Relaxed point defects in Cd3B2O6 (P-1)

Each is one defect in a periodic cell, named by the atoms that it adds and removes. Nearby atoms may have rearranged, and its site needn't be the most stable one. Unless it was free, the lattice is the bulk crystal's, which may come from another functional.

F in place of one O atom (B16Cd24FO47, charge +1), loosely relaxed in r2SCAN:
88
Lattice="-5.7461 -4.5146 7.1681 6.5171 -4.5093 7.1706 -4.1084 7.7209 7.1787" pbc="T T T"
Cd -0.363 -0.653 3.579
O -2.577 -0.74 3.761
O -0.365 1.456 4.413
B -1.63 2.039 4.484
O 0.682 -2.086 5.046
Cd -3.269 -1.451 5.691
Cd 2.852 -1.43 5.699
O -2.09 2.362 5.748
Cd -2.453 4.695 5.685
B -0.152 -2.056 6.146
O -1.065 -1.029 6.288
Cd -0.326 1.118 6.721
O -4.383 0.08 7.127
O -3.649 6.224 7.122
O -0.085 -2.986 7.176
O 1.67 0.141 7.177
Cd -4.212 -4.038 7.596
Cd 1.895 -3.981 7.601
Cd -3.389 2.112 7.573
O -3.453 -1.891 8.047
O 2.657 -1.843 8.002
O -2.662 4.26 7.995
B -3.569 5.29 8.148
B -4.341 -0.844 8.166
B 1.752 -0.817 8.181
O -2.416 -5.283 8.607
O 3.615 -5.282 8.562
Cd -1.242 -1.437 8.602
O -1.618 0.871 8.559
O -5.192 -0.767 9.252
O 0.933 -0.806 9.298
O -4.395 5.328 9.255
B 3.191 -4.954 9.839
B -2.086 1.182 9.82
B -2.883 -4.924 9.859
O -4.151 -4.351 9.911
O 1.934 -4.338 9.933
O -3.34 1.783 9.896
O -1.948 -2.173 10.542
O 4.152 -2.205 10.543
O -1.145 3.963 10.571
Cd -4.201 -2.239 10.697
Cd -3.358 3.897 10.725
Cd 0.042 -5.218 10.762
Cd 1.961 -2.244 10.757
Cd 0.844 0.928 10.807
Cd -5.241 0.96 10.784
O -7.435 0.806 10.922
O -1.363 0.863 10.931
O -2.14 -5.129 10.988
B -1.23 -2.549 11.581
O 0.822 3.035 11.628
O -5.282 3.072 11.61
O 0.009 -3.046 11.731
B -6.558 3.63 11.66
B -0.43 3.647 11.684
O -4.207 -0.52 12.248
O 1.042 -6.615 12.259
O 1.863 -0.535 12.252
F -1.888 -2.348 12.857
Cd -2.124 0.423 12.866
O -7.048 3.939 12.921
O -0.901 3.948 12.952
B -5.068 -0.461 13.334
B 1.02 -0.502 13.342
B 0.228 -6.59 13.374
O -0.673 -5.552 13.538
O 0.114 0.531 13.485
O -5.961 0.58 13.466
Cd -5.27 2.748 13.933
Cd 0.138 -3.474 14.01
Cd 0.863 2.716 13.951
O 0.308 -7.532 14.387
O -5.035 -1.396 14.364
O 1.074 -1.446 14.364
O -3.286 1.74 14.381
Cd -3.125 -2.391 14.939
O -2.288 -0.287 15.062
B -3.177 0.743 15.348
O -1.28 -3.584 15.722
Cd -0.871 -5.978 15.824
Cd -6.187 0.122 15.805
Cd -0.067 0.12 15.811
O -3.941 0.725 16.489
B -1.678 -3.345 17.03
O -2.942 -2.773 17.188
O -0.777 -0.625 17.712
Cd -2.965 -0.672 18.029
